Relaxed structures from a DFT study of MoP (P-6m2)

They can include metastable forms and reference structures, such as a clean host or a free molecule. Learned potentials proposed many of the starting structures, and made any amorphous part.

A crystal (MoP), relaxed in rev-vdW-DF2:
2
Lattice="3.2327 0 0 -1.6163 2.7996 0 0 0 3.1958" pbc="T T T"
Mo 0 0 0
P 1.616 0.933 1.598
